Relaxed crystal structures

Ba16Re6O37 (C2/m), relaxed in r2SCAN:
{"group": "C2/m", "cell": {"a": 20.68, "b": 5.887, "c": 15.691, "beta": 93.76}, "sites": [["Ba", "2a", 0, 0, 0], ["Ba", "2c", 0, 0, 0.5], ["Ba", "4i", 0.0929, 0, 0.2988], ["Ba", "4i", 0.1816, 0, 0.5439], ["Ba", "4i", 0.2322, 0, 0.8984], ["Ba", "4i", 0.2683, 0, 0.298], ["Ba", "4i", 0.3943, 0, 0.1029], ["Ba", "4i", 0.4173, 0, 0.8546], ["Ba", "4i", 0.4578, 0, 0.362], ["Re", "4i", 0.0797, 0, 0.7637], ["Re", "4i", 0.1731, 0, 0.1069], ["Re", "4i", 0.3589, 0, 0.5747], ["O", "2b", 0, 0.5, 0], ["O", "4i", 0.071, 0, 0.6413], ["O", "4i", 0.0845, 0, 0.1286], ["O", "4i", 0.0903, 0, 0.8812], ["O", "4i", 0.2622, 0, 0.0956], ["O", "4i", 0.3409, 0, 0.4534], ["O", "4i", 0.3932, 0, 0.6842], ["O", "8j", 0.0159, 0.2285, 0.7646], ["O", "8j", 0.0789, 0.2705, 0.4457], ["O", "8j", 0.1432, 0.2273, 0.7586], ["O", "8j", 0.1601, 0.2324, 0.028], ["O", "8j", 0.1851, 0.2229, 0.1948], ["O", "8j", 0.2026, 0.2745, 0.4099]]}

Ba4Zn5As2O6 (I4/mmm), relaxed in r2SCAN:
{"group": "I4/mmm", "cell": {"a": 4.146, "c": 34.749}, "sites": [["Ba", "4e", 0, 0, 0.4468], ["Ba", "4e", 0, 0, 0.3429], ["Zn", "2a", 0, 0, 0], ["Zn", "4e", 0, 0, 0.1104], ["Zn", "4d", 0, 0.5, 0.25], ["As", "4e", 0, 0, 0.2071], ["O", "4c", 0, 0.5, 0], ["O", "8g", 0, 0.5, 0.1077]]}

Ba3Sc2As2O5 (C2/m), relaxed in r2SCAN:
{"group": "C2/m", "cell": {"a": 26.63, "b": 5.936, "c": 5.915, "beta": 92.37}, "sites": [["O", "2a", 0, 0, 0], ["O", "2d", 0, 0.5, 0.5], ["Ba", "2b", 0, 0.5, 0], ["Ba", "2c", 0, 0, 0.5], ["Sc", "4i", 0.0737, 0, 0.0131], ["Sc", "4i", 0.5736, 0, 0.5143], ["O", "8j", 0.0849, 0.2491, 0.2666], ["O", "8j", 0.0851, 0.2491, 0.7647], ["Ba", "4i", 0.1539, 0, 0.5248], ["Ba", "4i", 0.6489, 0, 0.0297], ["As", "8j", 0.2507, 0.2089, 0.2066]]}

BaPb2O3 (R-3m), relaxed in r2SCAN:
{"group": "R-3m", "cell": {"a": 6.328, "c": 12.422}, "sites": [["Ba", "3b", 0, 0, 0.5], ["Pb", "6c", 0, 0, 0.2338], ["O", "9e", 0.5, 0, 0]]}

BaSn2O3 (R-3m), relaxed in r2SCAN:
{"group": "R-3m", "cell": {"a": 5.984, "c": 13.478}, "sites": [["Ba", "3b", 0, 0, 0.5], ["Sn", "6c", 0, 0, 0.2512], ["O", "9e", 0.5, 0, 0]]}

BaPbSnO3 (P21/m), relaxed in r2SCAN:
{"group": "P2_1/m", "cell": {"a": 10.671, "b": 6.151, "c": 5.629, "beta": 130.05}, "sites": [["Ba", "2e", 0.7546, 0.25, 0.4661], ["Sn", "2e", -0.0076, 0.25, 0.234], ["Pb", "2e", 0.4755, 0.25, 0.6926], ["O", "2a", 0, 0, 0], ["O", "2b", 0.5, 0, 0], ["O", "2e", 0.7414, 0.25, -0.0564]]}

Tl2Ba2O5 (Pnma), relaxed in r2SCAN:
{"group": "Pnma", "cell": {"a": 6.072, "b": 17.266, "c": 6.308}, "sites": [["Ba", "8d", 0.4946, 0.1108, 0.0162], ["Tl", "4a", 0, 0, 0], ["Tl", "4c", 0.9752, 0.25, 0.9478], ["O", "8d", 0.2423, 0.9871, 0.2289], ["O", "8d", 0.038, 0.1382, 0.0676], ["O", "4c", 0.6121, 0.25, 0.8802]]}

Tl2BaO4 (Pnma), relaxed in r2SCAN:
{"group": "Pnma", "cell": {"a": 10.364, "b": 3.481, "c": 12.019}, "sites": [["Ba", "4c", 0.7541, 0.25, 0.6506], ["Tl", "4c", 0.422, 0.25, 0.1082], ["Tl", "4c", 0.4251, 0.25, 0.6083], ["O", "4c", 0.2084, 0.25, 0.1645], ["O", "4c", 0.1194, 0.25, 0.483], ["O", "4c", 0.5198, 0.25, 0.7806], ["O", "4c", 0.4226, 0.25, 0.4252]]}
